Relaxed surfaces of Au31NiTl15PbP28Sb4 (Pm)

Miller indices refer to the conventional cell with roughly a = 6.0 Å, b = 11.3 Å, c = 27.0 Å, beta = 99.8°. A slab's termination, or an adsorbate's site, needn't be the most stable one. Unless it was free, the lattice is the bulk crystal's, which may come from another functional.

A (001) slab (62 Au, 2 Ni, 56 P, 2 Pb, 8 Sb and 30 Tl atoms), relaxed in r2SCAN with the first 122 atoms held:
160
Lattice="11.2844 0 0 0 11.9474 0 0 0 41.0697" pbc="T T F"
Au 0 3.644 10.531
Au 0 9.618 10.531
Tl 5.642 0 10.609
Tl 0 0.725 10.572
Tl 5.642 5.974 10.609
Tl 0 6.699 10.572
P 3.303 3.094 12.136
P 7.981 3.094 12.136
Au 5.642 3.317 12.12
P 3.303 9.068 12.136
P 7.981 9.068 12.136
Au 5.642 9.291 12.12
Au 2.823 0.878 12.797
Au 8.461 0.878 12.797
Au 2.823 6.852 12.797
Au 8.461 6.852 12.797
P 2.344 4.622 13.432
P 8.94 4.622 13.432
P 2.344 10.595 13.432
P 8.94 10.595 13.432
Au 0 4.436 13.528
Au 0 10.409 13.528
Tl 0 1.543 14.035
Tl 0 7.516 14.035
Tl 5.642 0.934 14.143
Tl 5.642 6.908 14.143
P 3.309 4.015 15.319
P 7.976 4.015 15.319
Au 5.642 4.189 15.253
P 3.309 9.989 15.319
P 7.976 9.989 15.319
Au 5.642 10.163 15.253
Au 2.823 1.801 15.95
Au 8.461 1.801 15.95
Au 2.823 7.775 15.95
Au 8.461 7.775 15.95
Au 0 5.365 16.584
P 2.333 5.56 16.572
P 8.952 5.56 16.572
Au 0 11.339 16.584
P 2.333 11.534 16.572
P 8.952 11.534 16.572
Tl 0 2.526 17.365
Tl 0 8.5 17.365
Tl 5.642 1.947 17.487
Tl 5.642 7.921 17.487
Au 5.642 5.123 18.38
Au 5.642 11.097 18.38
P 3.308 4.931 18.459
P 7.976 4.931 18.459
P 3.308 10.905 18.459
P 7.976 10.905 18.459
Au 2.818 2.715 19.08
Au 8.467 2.715 19.08
Au 2.818 8.688 19.08
Au 8.467 8.688 19.08
Au 0 0.294 19.747
P 2.334 0.501 19.715
P 8.95 0.501 19.715
Au 0 6.267 19.747
P 2.334 6.474 19.715
P 8.95 6.474 19.715
Tl 0 3.464 20.624
Tl 0 9.438 20.624
Tl 5.642 2.92 20.734
Tl 5.642 8.893 20.734
Au 5.642 0.097 21.55
Au 5.642 6.071 21.55
P 3.307 5.864 21.606
P 7.977 5.864 21.606
P 3.307 11.837 21.606
P 7.977 11.837 21.606
Au 2.828 3.646 22.237
Au 8.457 3.646 22.237
Au 2.828 9.62 22.237
Au 8.457 9.62 22.237
Au 0 1.238 22.942
P 2.337 1.431 22.866
P 8.947 1.431 22.866
Au 0 7.211 22.942
P 2.337 7.405 22.866
P 8.947 7.405 22.866
Tl 0 4.424 23.875
Tl 0 10.398 23.875
Tl 5.642 3.862 24.004
Tl 5.642 9.836 24.004
P 3.307 0.813 24.758
P 7.977 0.813 24.758
Au 5.642 1.021 24.768
P 3.307 6.786 24.758
P 7.977 6.786 24.758
Au 5.642 6.995 24.768
Au 2.817 4.572 25.391
Au 8.467 4.572 25.391
Au 2.817 10.546 25.391
Au 8.467 10.546 25.391
P 2.335 2.352 26.013
P 8.95 2.352 26.013
P 2.335 8.325 26.013
P 8.95 8.325 26.013
Au 0 2.17 26.094
Au 0 8.144 26.094
Tl 0 5.418 27.206
Tl 0 11.392 27.206
Tl 5.642 4.821 27.305
Tl 5.642 10.795 27.305
P 3.297 1.747 27.901
P 7.988 1.747 27.901
Au 5.642 1.95 27.916
P 3.297 7.72 27.901
P 7.988 7.72 27.901
Au 5.642 7.924 27.916
Au 2.813 5.48 28.516
Au 8.472 5.48 28.516
Au 2.813 11.454 28.516
Au 8.472 11.454 28.516
P 2.347 3.262 29.204
P 8.938 3.262 29.204
P 2.347 9.236 29.204
P 8.938 9.236 29.204
Au 0 3.049 29.294
Au 0 9.022 29.294
Tl 0 9.768 7.533
Sb 3.058 2.277 8.373
Sb 8.227 2.277 8.373
Sb 3.036 8.241 8.394
Sb 8.248 8.241 8.394
Au 5.642 8.421 8.698
Au 5.642 2.39 8.877
Au 2.787 0.023 9.673
Au 8.497 0.023 9.673
Au 2.782 5.976 9.694
Au 8.503 5.976 9.694
P 2.329 3.746 10.278
P 8.955 3.746 10.278
P 2.342 9.744 10.287
P 8.942 9.744 10.287
Tl 0 0.247 30.445
Ni 5.642 2.668 30.647
Pb 5.642 5.291 30.613
Ni 5.642 8.765 30.615
Pb 5.642 11.392 30.626
P 3.492 2.634 30.969
P 7.792 2.634 30.969
P 3.512 8.649 30.966
P 7.772 8.649 30.966
Tl 0 6.999 31.511
Au 2.923 0.433 31.624
Au 8.362 0.433 31.624
Au 3.013 6.415 31.555
Au 8.271 6.415 31.555
Au 0 3.997 32.373
Au 0 9.873 32.548
Sb 2.632 4.129 32.822
Sb 8.652 4.129 32.822
Sb 2.628 10.077 32.873
Sb 8.656 10.077 32.873
Tl 5.642 2.28 33.4
Tl 5.642 8.224 33.373
Tl 0 1.32 33.537

A (001) slab (62 Au, 2 Ni, 56 P, 2 Pb, 8 Sb and 30 Tl atoms), relaxed in r2SCAN with the first 83 atoms held:
160
Lattice="11.2844 0 0 0 11.9474 0 0 0 41.0697" pbc="T T F"
Tl 0 1.32 6.283
Tl 5.642 2.28 6.419
Tl 5.642 8.224 6.447
Sb 2.628 10.077 6.947
Sb 8.656 10.077 6.947
Sb 2.632 4.129 6.997
Sb 8.652 4.129 6.997
Au 0 9.873 7.272
Au 0 3.997 7.447
Au 2.923 0.433 8.196
Au 8.362 0.433 8.196
Au 3.013 6.415 8.264
Au 8.271 6.415 8.264
Tl 0 6.999 8.309
P 3.492 2.634 8.85
P 7.792 2.634 8.85
P 3.512 8.649 8.853
P 7.772 8.649 8.853
Ni 5.642 2.668 9.173
Pb 5.642 5.291 9.207
Ni 5.642 8.765 9.205
Pb 5.642 11.392 9.194
Tl 0 0.247 9.375
Au 0 3.049 10.526
Au 0 9.022 10.526
P 2.347 3.262 10.615
P 8.938 3.262 10.615
P 2.347 9.236 10.615
P 8.938 9.236 10.615
Au 2.813 5.48 11.304
Au 8.472 5.48 11.304
Au 2.813 11.454 11.304
Au 8.472 11.454 11.304
P 3.297 1.747 11.918
P 7.988 1.747 11.918
Au 5.642 1.95 11.904
P 3.297 7.72 11.918
P 7.988 7.72 11.918
Au 5.642 7.924 11.904
Tl 5.642 4.821 12.515
Tl 5.642 10.795 12.515
Tl 0 5.418 12.614
Tl 0 11.392 12.614
Au 0 2.17 13.726
Au 0 8.144 13.726
P 2.335 2.352 13.807
P 8.95 2.352 13.807
P 2.335 8.325 13.807
P 8.95 8.325 13.807
Au 2.817 4.572 14.428
Au 8.467 4.572 14.428
Au 2.817 10.546 14.428
Au 8.467 10.546 14.428
P 3.307 0.813 15.062
P 7.977 0.813 15.062
Au 5.642 1.021 15.052
P 3.307 6.786 15.062
P 7.977 6.786 15.062
Au 5.642 6.995 15.052
Tl 5.642 3.862 15.816
Tl 5.642 9.836 15.816
Tl 0 4.424 15.945
Tl 0 10.398 15.945
Au 0 1.238 16.878
Au 0 7.211 16.878
P 2.337 1.431 16.954
P 8.947 1.431 16.954
P 2.337 7.405 16.954
P 8.947 7.405 16.954
Au 2.828 3.646 17.582
Au 8.457 3.646 17.582
Au 2.828 9.62 17.582
Au 8.457 9.62 17.582
P 3.307 5.864 18.213
P 7.977 5.864 18.213
P 3.307 11.837 18.213
P 7.977 11.837 18.213
Au 5.642 0.097 18.27
Au 5.642 6.071 18.27
Tl 5.642 2.92 19.086
Tl 5.642 8.893 19.086
Tl 0 3.464 19.195
Tl 0 9.438 19.195
Au 0 0.298 20.055
P 2.335 0.501 20.1
P 8.949 0.501 20.1
Au 0 6.267 20.079
P 2.335 6.474 20.106
P 8.949 6.474 20.106
Au 2.821 2.716 20.733
Au 8.464 2.716 20.733
Au 2.819 8.687 20.742
Au 8.465 8.687 20.742
P 3.309 4.93 21.361
P 7.975 4.93 21.361
P 3.31 10.905 21.353
P 7.974 10.905 21.353
Au 5.642 11.085 21.447
Au 5.642 5.111 21.451
Tl 5.642 1.905 22.386
Tl 0 2.539 22.437
Tl 5.642 7.879 22.39
Tl 0 8.507 22.46
Au 0 5.377 23.207
P 2.334 5.568 23.246
P 8.95 5.568 23.246
Au 0 11.349 23.225
P 2.334 11.544 23.235
P 8.951 11.544 23.235
Au 2.82 1.808 23.875
Au 8.464 1.808 23.875
Au 2.821 7.784 23.872
Au 8.463 7.784 23.872
P 3.308 4.021 24.503
P 7.976 4.021 24.503
P 3.309 10.002 24.486
P 7.975 10.002 24.486
Au 5.642 10.176 24.53
Au 5.642 4.183 24.561
Tl 5.642 0.837 25.85
Tl 0 1.567 25.759
Tl 5.642 6.805 25.849
Tl 0 7.547 25.771
Au 0 4.455 26.264
Au 0 10.438 26.258
P 2.344 4.637 26.385
P 8.941 4.637 26.385
P 2.344 10.622 26.368
P 8.941 10.622 26.368
Au 2.812 0.907 27.02
Au 8.473 0.907 27.02
Au 2.81 6.876 27
Au 8.474 6.876 27
Au 5.642 9.354 27.605
P 3.298 3.123 27.696
P 7.987 3.123 27.696
Au 5.642 3.362 27.657
P 3.307 9.092 27.653
P 7.978 9.092 27.653
Tl 0 6.752 29.227
Au 0 9.684 29.19
Tl 0 0.832 29.263
Au 0 3.726 29.255
P 2.325 3.801 29.544
P 8.96 3.801 29.544
P 2.335 9.788 29.489
P 8.95 9.788 29.489
Tl 5.642 11.299 29.938
Tl 5.642 5.238 30.041
Au 2.782 0.072 30.106
Au 8.503 0.072 30.106
Au 2.796 6.041 30.104
Au 8.488 6.041 30.104
Au 5.642 2.349 30.948
Au 5.642 8.522 31.173
Sb 3.036 2.308 31.443
Sb 8.248 2.308 31.443
Sb 3.016 8.308 31.408
Sb 8.269 8.308 31.408
Tl 0 9.913 32.213

A (001) slab with H added as an adsorbate (62 Au, 1 H, 2 Ni, 56 P, 2 Pb, 8 Sb and 30 Tl atoms), relaxed in r2SCAN with the first 77 atoms held:
161
Lattice="11.2844 0 0 0 11.9474 0 0 0 41.0697" pbc="T T F"
Tl 0 9.768 6.283
Sb 3.058 2.277 7.123
Sb 8.227 2.277 7.123
Sb 3.036 8.241 7.144
Sb 8.248 8.241 7.144
Au 5.642 8.421 7.448
Au 5.642 2.39 7.627
Au 2.787 0.023 8.423
Au 8.497 0.023 8.423
Au 2.782 5.976 8.444
Au 8.503 5.976 8.444
P 2.329 3.746 9.028
P 8.955 3.746 9.028
P 2.342 9.744 9.037
P 8.942 9.744 9.037
Tl 0 0.725 9.322
Au 0 3.644 9.281
Tl 0 6.699 9.322
Au 0 9.618 9.281
Tl 5.642 0 9.359
Tl 5.642 5.974 9.359
P 3.303 3.094 10.886
P 7.981 3.094 10.886
Au 5.642 3.317 10.87
P 3.303 9.068 10.886
P 7.981 9.068 10.886
Au 5.642 9.291 10.87
Au 2.823 0.878 11.547
Au 8.461 0.878 11.547
Au 2.823 6.852 11.547
Au 8.461 6.852 11.547
P 2.344 4.622 12.182
P 8.94 4.622 12.182
P 2.344 10.595 12.182
P 8.94 10.595 12.182
Au 0 4.436 12.278
Au 0 10.409 12.278
Tl 0 1.543 12.785
Tl 0 7.516 12.785
Tl 5.642 0.934 12.893
Tl 5.642 6.908 12.893
Au 5.642 4.189 14.003
Au 5.642 10.163 14.003
P 3.309 4.015 14.069
P 7.976 4.015 14.069
P 3.309 9.989 14.069
P 7.976 9.989 14.069
Au 2.823 1.801 14.7
Au 8.461 1.801 14.7
Au 2.823 7.775 14.7
Au 8.461 7.775 14.7
Au 0 5.365 15.334
P 2.333 5.56 15.322
P 8.952 5.56 15.322
Au 0 11.339 15.334
P 2.333 11.534 15.322
P 8.952 11.534 15.322
Tl 0 2.526 16.115
Tl 0 8.5 16.115
Tl 5.642 1.947 16.237
Tl 5.642 7.921 16.237
Au 5.642 5.123 17.13
Au 5.642 11.097 17.13
P 3.308 4.931 17.209
P 7.976 4.931 17.209
P 3.308 10.905 17.209
P 7.976 10.905 17.209
Au 2.818 2.715 17.83
Au 8.467 2.715 17.83
Au 2.818 8.688 17.83
Au 8.467 8.688 17.83
Au 0 0.294 18.497
P 2.334 0.501 18.465
P 8.95 0.501 18.465
Au 0 6.267 18.497
P 2.334 6.474 18.465
P 8.95 6.474 18.465
Tl 0 9.423 19.322
Tl 0 3.461 19.375
Tl 5.642 8.88 19.445
Tl 5.642 2.938 19.496
Au 5.642 0.11 20.284
Au 5.642 6.078 20.308
P 3.308 5.869 20.357
P 7.976 5.869 20.357
P 3.309 11.848 20.36
P 7.976 11.848 20.36
Au 2.82 3.659 21.007
Au 8.465 3.659 21.007
Au 2.823 9.629 20.987
Au 8.461 9.629 20.987
P 2.334 1.44 21.627
P 8.95 1.44 21.627
P 2.334 7.41 21.61
P 8.95 7.41 21.61
Au 0 1.251 21.722
Au 0 7.201 21.684
Tl 0 10.378 22.509
Tl 0 4.426 22.654
Tl 5.642 9.822 22.66
Tl 5.642 3.897 22.772
P 3.308 0.837 23.519
P 7.977 0.837 23.519
Au 5.642 1.044 23.471
P 3.31 6.797 23.501
P 7.975 6.797 23.501
Au 5.642 7.013 23.5
Au 2.821 4.589 24.149
Au 8.463 4.589 24.149
Au 2.823 10.562 24.145
Au 8.461 10.562 24.145
Au 0 2.206 24.843
P 2.338 2.378 24.785
P 8.947 2.378 24.785
Au 0 8.138 24.81
P 2.335 8.334 24.751
P 8.949 8.334 24.751
Tl 0 11.369 25.741
Tl 5.642 10.788 25.87
Tl 5.642 4.79 26.076
Tl 0 5.499 26.1
P 3.301 7.717 26.635
P 7.984 7.717 26.635
Au 5.642 7.921 26.592
P 3.303 1.764 26.683
P 7.981 1.764 26.683
Au 5.642 1.985 26.865
Au 2.806 11.461 27.247
Au 8.478 11.461 27.247
Au 2.815 5.479 27.261
Au 8.469 5.479 27.261
Au 0 8.978 27.938
P 2.343 9.238 27.918
P 8.941 9.238 27.918
Au 0 3.052 28.024
P 2.336 3.268 27.973
P 8.948 3.268 27.973
Tl 0 0.17 29.02
Pb 5.642 11.335 29.095
Ni 5.642 8.732 29.321
Pb 5.642 5.267 29.434
Ni 5.642 2.654 29.588
P 3.507 8.651 29.687
P 7.777 8.651 29.687
P 3.473 2.659 29.761
P 7.812 2.659 29.761
Tl 0 7.049 30.226
Au 3.005 6.424 30.3
Au 8.28 6.424 30.3
Au 2.939 0.445 30.379
Au 8.345 0.445 30.379
Au 0 4.155 31.032
H 5.642 2.787 31.087
Au 0 9.887 31.277
Sb 2.614 4.164 31.598
Sb 8.67 4.164 31.598
Sb 2.631 10.076 31.599
Sb 8.653 10.076 31.599
Tl 0 1.419 32.052
Tl 5.642 8.264 32.104
Tl 5.642 0.812 32.23

A (001) slab with H added as an adsorbate (62 Au, 1 H, 2 Ni, 56 P, 2 Pb, 8 Sb and 30 Tl atoms), relaxed in r2SCAN with the first 77 atoms held:
161
Lattice="11.2844 0 0 0 11.9474 0 0 0 41.0697" pbc="T T F"
Tl 0 9.768 6.283
Sb 3.058 2.277 7.123
Sb 8.227 2.277 7.123
Sb 3.036 8.241 7.144
Sb 8.248 8.241 7.144
Au 5.642 8.421 7.448
Au 5.642 2.39 7.627
Au 2.787 0.023 8.423
Au 8.497 0.023 8.423
Au 2.782 5.976 8.444
Au 8.503 5.976 8.444
P 2.329 3.746 9.028
P 8.955 3.746 9.028
P 2.342 9.744 9.037
P 8.942 9.744 9.037
Tl 0 0.725 9.322
Au 0 3.644 9.281
Tl 0 6.699 9.322
Au 0 9.618 9.281
Tl 5.642 0 9.359
Tl 5.642 5.974 9.359
P 3.303 3.094 10.886
P 7.981 3.094 10.886
Au 5.642 3.317 10.87
P 3.303 9.068 10.886
P 7.981 9.068 10.886
Au 5.642 9.291 10.87
Au 2.823 0.878 11.547
Au 8.461 0.878 11.547
Au 2.823 6.852 11.547
Au 8.461 6.852 11.547
P 2.344 4.622 12.182
P 8.94 4.622 12.182
P 2.344 10.595 12.182
P 8.94 10.595 12.182
Au 0 4.436 12.278
Au 0 10.409 12.278
Tl 0 1.543 12.785
Tl 0 7.516 12.785
Tl 5.642 0.934 12.893
Tl 5.642 6.908 12.893
Au 5.642 4.189 14.003
Au 5.642 10.163 14.003
P 3.309 4.015 14.069
P 7.976 4.015 14.069
P 3.309 9.989 14.069
P 7.976 9.989 14.069
Au 2.823 1.801 14.7
Au 8.461 1.801 14.7
Au 2.823 7.775 14.7
Au 8.461 7.775 14.7
Au 0 5.365 15.334
P 2.333 5.56 15.322
P 8.952 5.56 15.322
Au 0 11.339 15.334
P 2.333 11.534 15.322
P 8.952 11.534 15.322
Tl 0 2.526 16.115
Tl 0 8.5 16.115
Tl 5.642 1.947 16.237
Tl 5.642 7.921 16.237
Au 5.642 5.123 17.13
Au 5.642 11.097 17.13
P 3.308 4.931 17.209
P 7.976 4.931 17.209
P 3.308 10.905 17.209
P 7.976 10.905 17.209
Au 2.818 2.715 17.83
Au 8.467 2.715 17.83
Au 2.818 8.688 17.83
Au 8.467 8.688 17.83
Au 0 0.294 18.497
P 2.334 0.501 18.465
P 8.95 0.501 18.465
Au 0 6.267 18.497
P 2.334 6.474 18.465
P 8.95 6.474 18.465
Tl 11.281 9.421 19.323
Tl 0.004 3.462 19.378
Tl 5.639 2.933 19.491
Tl 5.646 8.897 19.484
Au 5.641 0.108 20.288
Au 5.641 6.076 20.3
P 3.308 5.866 20.353
P 7.975 5.866 20.353
P 3.307 11.845 20.359
P 7.974 11.846 20.358
Au 2.822 3.652 20.992
Au 8.462 3.653 20.99
Au 2.824 9.623 20.975
Au 8.455 9.625 20.979
P 2.334 1.438 21.624
P 8.948 1.439 21.623
P 2.332 7.406 21.605
P 8.948 7.408 21.605
Au 11.283 1.254 21.716
Au 11.282 7.197 21.676
Tl 11.278 10.38 22.495
Tl 0.005 4.438 22.667
Tl 5.636 9.855 22.742
Tl 5.631 3.87 22.771
P 3.307 0.823 23.517
P 7.979 0.827 23.516
Au 5.643 1.028 23.518
P 3.308 6.793 23.495
P 7.972 6.795 23.492
Au 5.64 7.012 23.491
Au 8.462 4.588 24.144
Au 2.831 10.546 24.129
Au 8.47 10.553 24.127
Au 2.821 4.587 24.157
P 2.337 8.325 24.747
P 8.947 8.33 24.742
Au 0.005 2.2 24.841
P 2.339 2.37 24.777
P 8.955 2.376 24.77
Au 0 8.137 24.793
Tl 0.09 11.366 25.761
Tl 5.652 4.814 26.043
Tl 0.015 5.507 26.119
Tl 5.633 10.815 26.1
P 3.295 7.716 26.634
P 7.984 7.727 26.629
Au 5.638 7.927 26.597
P 3.299 1.749 26.663
P 8.004 1.77 26.661
Au 5.65 1.949 26.664
Au 8.498 11.464 27.188
Au 2.828 5.477 27.275
Au 8.482 5.495 27.263
Au 2.803 11.467 27.301
P 2.33 9.231 27.925
P 8.937 9.256 27.904
P 2.362 3.262 27.983
P 8.962 3.282 27.97
Au 11.275 8.975 27.95
Au 0.019 3.055 28.067
Tl 11.143 0.192 29.126
Ni 5.609 8.865 29.3
Ni 5.663 2.709 29.407
Pb 5.634 5.317 29.353
Pb 5.402 11.517 29.447
P 3.519 2.639 29.744
P 7.804 2.688 29.738
P 3.502 8.645 29.678
P 7.732 8.731 29.659
Tl 0.001 6.948 30.176
Au 3.029 6.42 30.309
Au 8.236 6.504 30.267
Au 2.82 0.445 30.439
Au 8.325 0.488 30.428
H 1.271 0.937 31.051
Au 0.007 4.04 31.165
Au 11.254 9.788 31.285
Sb 2.64 4.147 31.585
Sb 8.643 4.242 31.559
Sb 2.593 10.013 31.597
Sb 8.639 10.084 31.6
Tl 5.62 8.261 32.069
Tl 5.662 2.417 32.191
Tl 10.697 1.382 32.395

A (001) slab with H added as an adsorbate (62 Au, 1 H, 2 Ni, 56 P, 2 Pb, 8 Sb and 30 Tl atoms), relaxed in r2SCAN with the first 83 atoms held:
161
Lattice="11.2844 0 0 0 11.9474 0 0 0 41.0697" pbc="T T F"
Tl 0 1.32 6.283
Tl 5.642 2.28 6.419
Tl 5.642 8.224 6.447
Sb 2.628 10.077 6.947
Sb 8.656 10.077 6.947
Sb 2.632 4.129 6.997
Sb 8.652 4.129 6.997
Au 0 9.873 7.272
Au 0 3.997 7.447
Au 2.923 0.433 8.196
Au 8.362 0.433 8.196
Au 3.013 6.415 8.264
Au 8.271 6.415 8.264
Tl 0 6.999 8.309
P 3.492 2.634 8.85
P 7.792 2.634 8.85
P 3.512 8.649 8.853
P 7.772 8.649 8.853
Ni 5.642 2.668 9.173
Pb 5.642 5.291 9.207
Ni 5.642 8.765 9.205
Pb 5.642 11.392 9.194
Tl 0 0.247 9.375
Au 0 3.049 10.526
Au 0 9.022 10.526
P 2.347 3.262 10.615
P 8.938 3.262 10.615
P 2.347 9.236 10.615
P 8.938 9.236 10.615
Au 2.813 5.48 11.304
Au 8.472 5.48 11.304
Au 2.813 11.454 11.304
Au 8.472 11.454 11.304
P 3.297 1.747 11.918
P 7.988 1.747 11.918
Au 5.642 1.95 11.904
P 3.297 7.72 11.918
P 7.988 7.72 11.918
Au 5.642 7.924 11.904
Tl 5.642 4.821 12.515
Tl 5.642 10.795 12.515
Tl 0 5.418 12.614
Tl 0 11.392 12.614
Au 0 2.17 13.726
Au 0 8.144 13.726
P 2.335 2.352 13.807
P 8.95 2.352 13.807
P 2.335 8.325 13.807
P 8.95 8.325 13.807
Au 2.817 4.572 14.428
Au 8.467 4.572 14.428
Au 2.817 10.546 14.428
Au 8.467 10.546 14.428
P 3.307 0.813 15.062
P 7.977 0.813 15.062
Au 5.642 1.021 15.052
P 3.307 6.786 15.062
P 7.977 6.786 15.062
Au 5.642 6.995 15.052
Tl 5.642 3.862 15.816
Tl 5.642 9.836 15.816
Tl 0 4.424 15.945
Tl 0 10.398 15.945
Au 0 1.238 16.878
Au 0 7.211 16.878
P 2.337 1.431 16.954
P 8.947 1.431 16.954
P 2.337 7.405 16.954
P 8.947 7.405 16.954
Au 2.828 3.646 17.582
Au 8.457 3.646 17.582
Au 2.828 9.62 17.582
Au 8.457 9.62 17.582
P 3.307 5.864 18.213
P 7.977 5.864 18.213
P 3.307 11.837 18.213
P 7.977 11.837 18.213
Au 5.642 0.097 18.27
Au 5.642 6.071 18.27
Tl 5.642 2.92 19.086
Tl 5.642 8.893 19.086
Tl 0 3.464 19.195
Tl 0 9.438 19.195
Au 0 0.292 20.068
P 2.333 0.502 20.101
P 8.952 0.502 20.101
Au 0 6.268 20.08
P 2.337 6.475 20.109
P 8.948 6.475 20.109
Au 2.82 2.721 20.723
Au 8.464 2.721 20.723
Au 2.824 8.689 20.744
Au 8.46 8.689 20.744
P 3.308 4.932 21.366
P 7.976 4.932 21.366
Au 5.642 5.123 21.422
P 3.312 10.911 21.355
P 7.973 10.911 21.355
Au 5.642 11.102 21.448
Tl 5.642 7.902 22.346
Tl 5.642 1.953 22.359
Tl 0 2.527 22.437
Tl 0 8.488 22.472
Au 0 5.363 23.224
Au 0 11.339 23.215
P 2.331 11.537 23.235
P 8.954 11.537 23.235
P 2.336 5.556 23.257
P 8.949 5.556 23.257
Au 2.812 1.806 23.864
Au 8.472 1.806 23.864
Au 2.825 7.773 23.878
Au 8.459 7.773 23.878
P 3.312 4.009 24.526
P 7.973 4.009 24.526
P 3.313 9.996 24.485
P 7.972 9.996 24.485
Au 5.642 10.191 24.548
Au 5.642 4.092 24.769
Tl 5.642 6.871 25.685
Tl 5.642 0.91 25.776
Tl 0 1.55 25.757
Tl 0 7.521 25.784
Au 0 10.42 26.241
Au 0 4.436 26.278
P 2.333 4.614 26.396
P 8.952 4.614 26.396
P 2.341 10.6 26.365
P 8.943 10.6 26.365
Au 2.81 0.878 27.032
Au 8.475 0.878 27.032
Au 2.817 6.852 26.985
Au 8.467 6.852 26.985
P 3.309 9.063 27.64
P 7.975 9.063 27.64
Au 5.642 9.318 27.604
P 3.292 3.097 27.692
P 7.992 3.097 27.692
Au 5.642 3.316 27.719
Tl 0 0.79 29.239
Tl 0 6.695 29.226
Au 0 9.626 29.17
Au 0 3.677 29.299
Tl 5.642 6.031 29.293
H 5.642 3.11 29.482
P 2.33 9.739 29.48
P 8.954 9.739 29.48
P 2.338 3.744 29.575
P 8.946 3.744 29.575
Tl 5.642 11.303 29.906
Au 2.753 0.015 30.14
Au 8.531 0.015 30.14
Au 2.794 5.98 30.14
Au 8.49 5.98 30.14
Au 5.642 2.195 31.001
Au 5.642 8.546 31.183
Sb 3.018 8.274 31.407
Sb 8.267 8.274 31.407
Sb 3.023 2.237 31.488
Sb 8.261 2.237 31.488
Tl 0 9.916 32.187

A (001) slab (62 Au, 2 Ni, 56 P, 2 Pb, 8 Sb and 30 Tl atoms), relaxed in r2SCAN with the first 77 atoms held:
160
Lattice="11.2844 0 0 0 11.9474 0 0 0 41.0697" pbc="T T F"
Tl 0 9.768 6.283
Sb 3.058 2.277 7.123
Sb 8.227 2.277 7.123
Sb 3.036 8.241 7.144
Sb 8.248 8.241 7.144
Au 5.642 8.421 7.448
Au 5.642 2.39 7.627
Au 2.787 0.023 8.423
Au 8.497 0.023 8.423
Au 2.782 5.976 8.444
Au 8.503 5.976 8.444
P 2.329 3.746 9.028
P 8.955 3.746 9.028
P 2.342 9.744 9.037
P 8.942 9.744 9.037
Tl 0 0.725 9.322
Au 0 3.644 9.281
Tl 0 6.699 9.322
Au 0 9.618 9.281
Tl 5.642 0 9.359
Tl 5.642 5.974 9.359
P 3.303 3.094 10.886
P 7.981 3.094 10.886
Au 5.642 3.317 10.87
P 3.303 9.068 10.886
P 7.981 9.068 10.886
Au 5.642 9.291 10.87
Au 2.823 0.878 11.547
Au 8.461 0.878 11.547
Au 2.823 6.852 11.547
Au 8.461 6.852 11.547
P 2.344 4.622 12.182
P 8.94 4.622 12.182
P 2.344 10.595 12.182
P 8.94 10.595 12.182
Au 0 4.436 12.278
Au 0 10.409 12.278
Tl 0 1.543 12.785
Tl 0 7.516 12.785
Tl 5.642 0.934 12.893
Tl 5.642 6.908 12.893
Au 5.642 4.189 14.003
Au 5.642 10.163 14.003
P 3.309 4.015 14.069
P 7.976 4.015 14.069
P 3.309 9.989 14.069
P 7.976 9.989 14.069
Au 2.823 1.801 14.7
Au 8.461 1.801 14.7
Au 2.823 7.775 14.7
Au 8.461 7.775 14.7
Au 0 5.365 15.334
P 2.333 5.56 15.322
P 8.952 5.56 15.322
Au 0 11.339 15.334
P 2.333 11.534 15.322
P 8.952 11.534 15.322
Tl 0 2.526 16.115
Tl 0 8.5 16.115
Tl 5.642 1.947 16.237
Tl 5.642 7.921 16.237
Au 5.642 5.123 17.13
Au 5.642 11.097 17.13
P 3.308 4.931 17.209
P 7.976 4.931 17.209
P 3.308 10.905 17.209
P 7.976 10.905 17.209
Au 2.818 2.715 17.83
Au 8.467 2.715 17.83
Au 2.818 8.688 17.83
Au 8.467 8.688 17.83
Au 0 0.294 18.497
P 2.334 0.501 18.465
P 8.95 0.501 18.465
Au 0 6.267 18.497
P 2.334 6.474 18.465
P 8.95 6.474 18.465
Tl 0 9.428 19.342
Tl 0 3.462 19.385
Tl 5.642 2.934 19.496
Tl 5.642 8.9 19.488
Au 5.642 0.106 20.294
Au 5.642 6.08 20.307
P 3.308 5.869 20.356
P 7.977 5.869 20.356
P 3.308 11.845 20.358
P 7.977 11.845 20.358
Au 2.819 3.656 20.995
Au 8.465 3.656 20.995
Au 2.825 9.627 20.989
Au 8.46 9.627 20.989
P 2.334 1.438 21.62
P 8.95 1.438 21.62
P 2.335 7.409 21.613
P 8.949 7.409 21.613
Au 0 1.254 21.712
Au 0 7.202 21.69
Tl 0 10.396 22.552
Tl 0 4.441 22.684
Tl 5.642 3.883 22.77
Tl 5.642 9.854 22.752
P 3.309 0.826 23.51
P 7.975 0.826 23.51
Au 5.642 1.039 23.503
P 3.31 6.795 23.501
P 7.974 6.795 23.501
Au 5.642 7.012 23.495
Au 2.824 4.586 24.152
Au 8.46 4.586 24.152
Au 2.826 10.558 24.151
Au 8.458 10.558 24.151
Au 0 2.194 24.839
P 2.333 2.369 24.766
P 8.951 2.369 24.766
Au 0 8.146 24.819
P 2.336 8.332 24.752
P 8.949 8.332 24.752
Tl 0 11.383 25.803
Tl 5.642 4.823 26.045
Tl 5.642 10.81 26.048
Tl 0 5.528 26.148
Au 5.642 1.957 26.635
P 3.301 7.721 26.634
P 7.983 7.721 26.634
Au 5.642 7.928 26.594
P 3.294 1.758 26.651
P 7.991 1.758 26.651
Au 2.807 11.458 27.236
Au 8.477 11.458 27.236
Au 2.827 5.483 27.265
Au 8.457 5.483 27.265
P 2.341 9.24 27.92
P 8.943 9.24 27.92
Au 0 3.053 28.047
P 2.344 3.271 27.962
P 8.94 3.271 27.962
Au 0 8.983 27.955
Tl 0 0.199 29.065
Ni 5.642 8.773 29.327
Ni 5.642 2.678 29.392
Pb 5.642 5.297 29.356
Pb 5.642 11.396 29.361
P 3.493 2.647 29.724
P 7.791 2.647 29.724
P 3.508 8.661 29.685
P 7.776 8.661 29.685
Tl 0 7.014 30.231
Au 3.016 6.428 30.289
Au 8.268 6.428 30.289
Au 2.928 0.442 30.364
Au 8.356 0.442 30.364
Au 0 4.024 31.133
Au 0 9.879 31.275
Sb 2.634 4.152 31.573
Sb 8.65 4.152 31.573
Sb 2.629 10.08 31.599
Sb 8.655 10.08 31.599
Tl 5.642 2.297 32.15
Tl 5.642 8.239 32.093
Tl 0 1.283 32.151
